Relaxed surfaces of BaCdI4 (P4/nbm)

Miller indices refer to the conventional cell with roughly a = 8.4 Å, c = 7.3 Å. A slab's termination, or an adsorbate's site, needn't be the most stable one. Unless it was free, the lattice is the bulk crystal's, which may come from another functional.

A (001) slab (4 Ba, 4 Cd and 16 I atoms), relaxed in r2SCAN+rVV10:
24
Lattice="8.2544 0 0 0 8.2544 0 0 0 26.5632" pbc="T T F"
I 5.628 1.501 7.744
I 1.501 2.626 7.744
I 6.753 5.628 7.744
I 2.626 6.753 7.744
Ba 0 0 9.621
Cd 4.127 0 9.586
Cd 0 4.127 9.586
Ba 4.127 4.127 9.621
I 2.651 1.476 11.473
I 6.778 2.651 11.473
I 1.476 5.603 11.473
I 5.603 6.778 11.473
I 5.603 1.476 15.09
I 1.476 2.651 15.09
I 6.778 5.603 15.09
I 2.651 6.778 15.09
Ba 0 0 16.942
Ba 4.127 4.127 16.942
Cd 4.127 0 16.977
Cd 0 4.127 16.977
I 2.626 1.501 18.819
I 6.753 2.626 18.819
I 1.501 5.628 18.819
I 5.628 6.753 18.819

A (102) slab (8 Ba, 8 Cd and 32 I atoms), relaxed in r2SCAN+rVV10:
48
Lattice="8.2544 0 0 0 17.9678 0 0 0 31.7484" pbc="T T F"
I 6.011 14.582 8.058
I 2.771 11.394 8.825
I 6.781 10.068 9.343
Cd 4.148 13.655 9.887
Ba 0.011 13.143 10.112
I 1.537 7.332 10.513
I 2.293 15.586 10.596
I 5.635 6.28 10.996
Cd 8.252 9.374 11.643
Ba 4.133 9.524 11.608
I 2.634 3.492 12.212
I 5.499 12.796 12.247
I 6.756 2.427 12.701
I 1.467 11.481 12.806
Ba 0.002 5.617 13.307
Cd 4.14 5.613 13.28
I 6.741 8.824 13.938
I 1.465 17.653 13.957
I 2.649 7.73 14.377
I 5.635 16.596 14.406
Ba 4.116 1.809 15.002
Cd 8.219 1.801 15.023
I 5.603 5.011 15.608
I 2.661 13.868 15.665
I 1.466 3.922 16.084
I 6.778 12.778 16.14
Ba 0.011 15.98 16.747
Cd 4.163 15.988 16.726
I 6.747 1.193 17.343
I 1.478 10.06 17.371
I 2.662 0.136 17.791
I 5.64 8.965 17.811
Ba 4.125 12.172 18.441
Cd 8.242 12.177 18.469
I 2.661 6.309 18.943
I 5.626 15.362 19.048
I 6.882 4.993 19.501
I 1.493 14.297 19.536
Ba 8.249 8.265 20.141
Cd 4.13 8.416 20.105
I 6.746 11.509 20.753
I 1.834 2.203 21.152
I 2.59 10.458 21.236
Ba 4.116 4.647 21.636
Cd 8.233 4.134 21.861
I 5.601 7.721 22.406
I 1.356 6.395 22.924
I 6.371 3.207 23.69

A (101) slab (4 Ba, 4 Cd and 16 I atoms), relaxed in r2SCAN+rVV10:
24
Lattice="8.2544 0 0 0 10.8828 0 0 0 28.5882" pbc="T T F"
I 5.994 9.847 7.902
I 2.752 7.057 9.635
Cd 4.129 9.535 9.925
I 2.275 0.709 9.995
Ba 8.247 9.122 10.301
I 6.774 5.968 10.55
I 5.478 9.47 12.438
I 1.519 3.762 12.524
Ba 4.118 6.17 12.844
Cd 8.22 6.033 12.977
I 5.678 2.884 13.264
I 1.452 8.396 13.374
I 2.676 0.701 15.214
I 6.704 6.213 15.324
Cd 4.161 3.063 15.611
Ba 0.009 2.927 15.745
I 2.608 5.334 16.064
I 6.903 10.509 16.15
I 5.608 3.129 18.038
Ba 4.135 10.858 18.287
I 1.852 8.388 18.594
Cd 8.252 10.445 18.663
I 1.375 2.039 18.954
I 6.387 10.133 20.686

A (201) slab (8 Ba, 8 Cd and 32 I atoms), relaxed in r2SCAN+rVV10:
48
Lattice="8.2544 0 0 0 16.4115 0 0 0 30.914" pbc="T T F"
I 6.42 3.87 7.63
I 5.962 12.076 7.63
I 1.876 6.188 9.12
I 2.251 14.394 9.12
Cd 0 4.232 9.674
Cd 4.127 12.438 9.674
Ba 4.136 3.873 10.108
Ba 8.245 12.079 10.108
I 1.337 1.776 10.197
I 2.79 9.981 10.197
I 5.634 0.996 11.408
I 6.748 9.201 11.408
I 6.869 4.934 12.058
I 5.512 13.14 12.058
I 2.702 4.235 13.265
I 1.426 12.441 13.265
Ba 0.017 1.983 13.545
Ba 4.11 10.189 13.545
Cd 4.193 1.877 13.662
Cd 8.188 10.083 13.662
I 1.506 7.818 14.046
I 2.621 16.023 14.046
I 5.665 7.247 15.078
I 6.717 15.452 15.078
I 5.665 2.84 15.836
I 6.717 11.045 15.836
I 1.506 2.269 16.868
I 2.621 10.474 16.868
Cd 8.188 0.003 17.252
Cd 4.193 8.209 17.252
Ba 0.017 8.103 17.369
Ba 4.11 16.309 17.369
I 2.702 5.851 17.649
I 1.426 14.057 17.649
I 6.869 5.152 18.856
I 5.512 13.358 18.856
I 6.748 0.885 19.506
I 5.634 9.091 19.506
I 2.79 0.105 20.717
I 1.337 8.311 20.717
Ba 4.136 6.213 20.806
Ba 8.245 14.419 20.806
Cd 0 5.854 21.24
Cd 4.127 14.06 21.24
I 1.876 3.898 21.794
I 2.251 12.104 21.794
I 6.42 6.216 23.284
I 5.962 14.422 23.284

A (100) slab (4 Ba, 4 Cd and 16 I atoms), relaxed in r2SCAN+rVV10:
24
Lattice="7.0923 0 0 0 8.2544 0 0 0 31.1506" pbc="T T F"
I 5.625 1.862 7.407
I 1.467 6.392 7.407
Cd 0 0 8.842
Ba 0 4.127 9.45
I 1.825 1.363 10.559
I 5.268 6.892 10.559
I 5.228 2.654 12.027
I 1.864 5.6 12.027
Ba 0 0 13.375
Cd 0 4.127 13.531
I 1.83 2.601 14.971
I 5.263 5.654 14.971
I 5.263 1.527 16.18
I 1.83 6.728 16.18
Cd 0 0 17.619
Ba 0 4.127 17.776
I 1.864 1.473 19.124
I 5.228 6.782 19.124
I 5.268 2.765 20.592
I 1.825 5.49 20.592
Ba 0 0 21.701
Cd 0 4.127 22.309
I 1.467 2.265 23.744
I 5.625 5.99 23.744

A (001) slab (6 Ba, 6 Cd and 24 I atoms), relaxed in r2SCAN+rVV10 with the first 12 atoms held:
36
Lattice="8.2544 0 0 0 8.2544 0 0 0 33.6554" pbc="T T F"
I 5.612 1.484 14.992
I 1.484 2.643 14.992
I 6.77 5.612 14.992
I 2.643 6.77 14.992
Ba 0 0 16.828
Cd 4.127 0 16.828
Cd 0 4.127 16.828
Ba 4.127 4.127 16.828
I 2.643 1.484 18.663
I 6.77 2.643 18.663
I 1.484 5.612 18.663
I 5.612 6.77 18.663
I 5.626 1.498 7.641
I 1.498 2.629 7.641
I 6.756 5.626 7.641
I 2.629 6.756 7.641
Ba 0 0 9.521
Cd 4.127 0 9.484
Cd 0 4.127 9.484
Ba 4.127 4.127 9.521
I 2.655 1.472 11.374
I 6.782 2.655 11.374
I 1.472 5.599 11.374
I 5.599 6.782 11.374
I 5.599 1.472 22.282
I 1.472 2.655 22.282
I 6.782 5.599 22.282
I 2.655 6.782 22.282
Ba 0 0 24.134
Ba 4.127 4.127 24.134
Cd 4.127 0 24.171
Cd 0 4.127 24.171
I 2.629 1.498 26.014
I 6.756 2.629 26.014
I 1.498 5.626 26.014
I 5.626 6.756 26.014
